Relaxed crystal structures

Zr(HPO4)2 (I41cd), relaxed in r2SCAN:
{"group": "I4_1cd", "cell": {"a": 11.334, "c": 10.804}, "sites": [["Zr", "8a", 0, 0, 0], ["H", "16b", 0.2066, 0.2364, 0.3415], ["P", "16b", 0.0393, 0.1963, 0.2528], ["O", "16b", 0.0051, 0.1292, 0.865], ["O", "16b", 0.0196, 0.1293, 0.1333], ["O", "16b", 0.017, 0.3177, 0.7477], ["O", "16b", 0.1789, 0.2099, 0.2609]]}

Zr2MoO4(PO4)2 (Pbcn), relaxed in r2SCAN:
{"group": "Pbcn", "cell": {"a": 12.384, "b": 9.231, "c": 9.393}, "sites": [["Zr", "8d", 0.3699, 0.2737, 0.4526], ["Mo", "4c", 0, 0.4623, 0.25], ["P", "8d", 0.3564, 0.3836, 0.1058], ["O", "8d", 0.1513, 0.0456, 0.0722], ["O", "8d", 0.0692, 0.3514, 0.1276], ["O", "8d", 0.2798, 0.3008, 0.0071], ["O", "8d", 0.4065, 0.0737, 0.339], ["O", "8d", 0.4715, 0.3299, 0.0828], ["O", "8d", 0.3238, 0.3591, 0.2619]]}

ZrVO3(PO4) (P213), relaxed in r2SCAN:
{"group": "P2_13", "cell": {"a": 8.679}, "sites": [["Zr", "4a", -0.0139, -0.0139, -0.0139], ["P", "4a", 0.3907, 0.3907, 0.3907], ["V", "4a", 0.6133, 0.6133, 0.6133], ["O", "4a", 0.4942, 0.4942, 0.4942], ["O", "12b", 0.226, 0.4028, 0.4488], ["O", "12b", 0.799, 0.5789, 0.5724]]}

Zr2VO5(PO4) (C2/m), relaxed in r2SCAN:
{"group": "C2/m", "cell": {"a": 8.869, "b": 6.764, "c": 12.15, "beta": 89.13}, "sites": [["Zr", "4i", 0.2019, 0, 0.0601], ["Zr", "4i", 0.2924, 0, 0.554], ["V", "4i", 0.3951, 0, 0.8473], ["P", "4i", 0.1059, 0, 0.3539], ["O", "2a", 0, 0, 0], ["O", "2d", 0.5, 0, 0.5], ["O", "8j", 0.3014, 0.1867, 0.9155], ["O", "8j", 0.1891, 0.1736, 0.4151], ["O", "4i", 0.4225, 0, 0.1221], ["O", "4i", 0.3674, 0, 0.7119], ["O", "4i", 0.0616, 0, 0.6205], ["O", "4i", 0.137, 0, 0.2308]]}

Zr2V2O9 (Cmce), relaxed in r2SCAN:
{"group": "Cmce", "cell": {"a": 6.827, "b": 9.032, "c": 12.355}, "sites": [["Zr", "8f", 0, 0.2042, 0.0508], ["V", "8f", 0, 0.1029, 0.3475], ["O", "4a", 0, 0, 0], ["O", "8f", 0, 0.0773, 0.6231], ["O", "8f", 0, 0.1317, 0.2133], ["O", "16g", 0.1854, 0.1944, 0.4171]]}

Zr2VO5(PO4) (Aem2), relaxed in r2SCAN:
{"group": "Aem2", "cell": {"a": 12.147, "b": 6.753, "c": 8.863}, "sites": [["Zr", "4c", 0.7974, 0.25, 0.205], ["Zr", "4c", 0.685, 0.25, 0.7948], ["P", "4c", 0.599, 0.25, 0.3985], ["V", "4c", 0.8992, 0.25, 0.6087], ["O", "4c", 0.7445, 0.25, -0.0027], ["O", "8d", 0.6583, 0.4238, 0.3147], ["O", "4c", 0.4768, 0.25, 0.3683], ["O", "4c", 0.6244, 0.25, 0.5654], ["O", "8d", 0.8253, 0.436, 0.6988], ["O", "4c", 0.0358, 0.25, 0.6375], ["O", "4c", 0.8717, 0.25, 0.4255]]}

Zr2VO5(PO4) (Aem2), relaxed in PBEsol:
{"group": "Aem2", "cell": {"a": 12.103, "b": 6.743, "c": 8.854}, "sites": [["Zr", "4c", 0.7969, 0.25, 0.205], ["Zr", "4c", 0.6862, 0.25, 0.7938], ["P", "4c", 0.5988, 0.25, 0.398], ["V", "4c", 0.8992, 0.25, 0.6082], ["O", "4c", 0.7453, 0.25, -0.0035], ["O", "8d", 0.6589, 0.4245, 0.3135], ["O", "4c", 0.4756, 0.25, 0.3671], ["O", "4c", 0.6243, 0.25, 0.5658], ["O", "8d", 0.825, 0.4365, 0.698], ["O", "4c", 0.0363, 0.25, 0.6381], ["O", "4c", 0.8722, 0.25, 0.4244]]}

ZrVO3(PO4) (R-3), relaxed in r2SCAN:
{"group": "R-3", "cell": {"a": 12.037, "c": 29.787}, "sites": [["Zr", "3a", 0, 0, 0], ["Zr", "3b", 0, 0, 0.5], ["Zr", "9e", 0.5, 0, 0], ["Zr", "9d", 0.5, 0, 0.5], ["V", "6c", 0, 0, 0.1954], ["P", "6c", 0, 0, 0.3071], ["O", "6c", 0, 0, 0.2548], ["O", "18f", 0.1427, 0.117, 0.1769], ["O", "18f", 0.8618, 0.9429, 0.3222], ["V", "18f", 0.273, 0.221, 0.9307], ["P", "18f", 0.4265, 0.0811, 0.8931], ["O", "18f", 0.3646, 0.1676, 0.9001], ["O", "18f", 0.1587, 0.0947, 0.9588], ["O", "18f", 0.2071, 0.2807, 0.8952], ["O", "18f", 0.3634, 0.3328, 0.9685], ["O", "18f", 0.5574, 0.1682, 0.8721], ["O", "18f", 0.4378, 0.0289, 0.9383], ["O", "18f", 0.338, 0.9711, 0.8622]]}

Zr4V3O9(PO4)3(P2O7) (P-1), relaxed in r2SCAN:
{"group": "P-1", "cell": {"a": 12.018, "b": 11.99, "c": 11.995, "alpha": 59.61, "beta": 59.61, "gamma": 59.71}, "sites": [["Zr", "1a", 0, 0, 0], ["Zr", "1h", 0.5, 0.5, 0.5], ["Zr", "1e", 0.5, 0.5, 0], ["Zr", "1f", 0.5, 0, 0.5], ["Zr", "1g", 0, 0.5, 0.5], ["Zr", "1b", 0, 0, 0.5], ["Zr", "1c", 0, 0.5, 0], ["Zr", "1d", 0.5, 0, 0], ["P", "2i", 0.1943, 0.1916, 0.1945], ["P", "2i", 0.2998, 0.2987, 0.3016], ["O", "2i", 0.2498, 0.2263, 0.2643], ["O", "2i", 0.3159, 0.1446, 0.0777], ["O", "2i", 0.0841, 0.3201, 0.1435], ["O", "2i", 0.1377, 0.0771, 0.3078], ["O", "2i", 0.1734, 0.3985, 0.3692], ["O", "2i", 0.3749, 0.1834, 0.4007], ["O", "2i", 0.3933, 0.3707, 0.1705], ["V", "2i", 0.2028, 0.8831, 0.7068], ["V", "2i", 0.7094, 0.2028, 0.8778], ["V", "2i", 0.8737, 0.7127, 0.205], ["P", "2i", 0.3191, 0.5562, 0.8053], ["P", "2i", 0.8085, 0.3191, 0.5501], ["P", "2i", 0.5443, 0.8104, 0.321], ["O", "2i", 0.2665, 0.71, 0.7159], ["O", "2i", 0.7246, 0.2576, 0.7042], ["O", "2i", 0.6997, 0.7276, 0.2668], ["O", "2i", 0.111, 0.89, 0.8662], ["O", "2i", 0.8662, 0.1229, 0.8903], ["O", "2i", 0.8848, 0.8708, 0.1218], ["O", "2i", 0.108, 0.9815, 0.6032], ["O", "2i", 0.6146, 0.0989, 0.9783], ["O", "2i", 0.9674, 0.6188, 0.1007], ["O", "2i", 0.3329, 0.9379, 0.6444], ["O", "2i", 0.6357, 0.34, 0.9258], ["O", "2i", 0.9287, 0.6382, 0.3377], ["O", "2i", 0.4312, 0.4805, 0.7052], ["O", "2i", 0.7043, 0.4341, 0.4807], ["O", "2i", 0.4757, 0.7052, 0.4348], ["O", "2i", 0.3752, 0.549, 0.8983], ["O", "2i", 0.9019, 0.3741, 0.5438], ["O", "2i", 0.5278, 0.91, 0.3752], ["O", "2i", 0.1968, 0.5066, 0.8865], ["O", "2i", 0.8895, 0.2018, 0.4931], ["O", "2i", 0.4937, 0.8856, 0.2001]]}

K2Zr(PO4)2 (P-3), relaxed in r2SCAN:
{"group": "P-3", "cell": {"a": 5.177, "c": 9.034}, "sites": [["Zr", "1a", 0, 0, 0], ["K", "2d", "1/3", "2/3", 0.6509], ["P", "2d", "1/3", "2/3", 0.1942], ["O", "2d", "1/3", "2/3", 0.3614], ["O", "6g", 0.2741, 0.3614, 0.1348]]}

ZrVO3(PO4) (P21/c), relaxed in r2SCAN:
{"group": "P2_1/c", "cell": {"a": 8.443, "b": 10.446, "c": 8.854, "beta": 106.66}, "sites": [["Zr", "4e", 0.2342, 0.5918, 0.7471], ["V", "4e", 0.3993, 0.6073, 0.1881], ["P", "4e", 0.1033, 0.6112, 0.3273], ["O", "4e", 0.0928, 0.7508, 0.2756], ["O", "4e", 0.1451, 0.5995, 0.5055], ["O", "4e", -0.0563, 0.5402, 0.2474], ["O", "4e", 0.2455, 0.5444, 0.2742], ["O", "4e", 0.5852, 0.538, 0.2669], ["O", "4e", 0.4075, 0.7629, 0.2311], ["O", "4e", 0.335, 0.5864, -0.0086]]}

ZrVO3(PO4) (Pca21), relaxed in r2SCAN:
{"group": "Pca2_1", "cell": {"a": 8.688, "b": 8.68, "c": 8.691}, "sites": [["Zr", "4a", -0.0099, 0.764, 0], ["P", "4a", 0.3886, 0.1372, 0.3824], ["V", "4a", 0.6103, 0.3588, 0.6044], ["O", "4a", 0.4916, 0.2512, 0.4749], ["O", "4a", 0.4209, 0.9748, 0.4387], ["O", "4a", 0.2216, 0.1805, 0.4101], ["O", "4a", 0.4299, 0.1535, 0.2134], ["O", "4a", 0.5939, 0.5466, 0.562], ["O", "4a", 0.7942, 0.3034, 0.584], ["O", "4a", 0.5537, 0.3282, 0.7863]]}
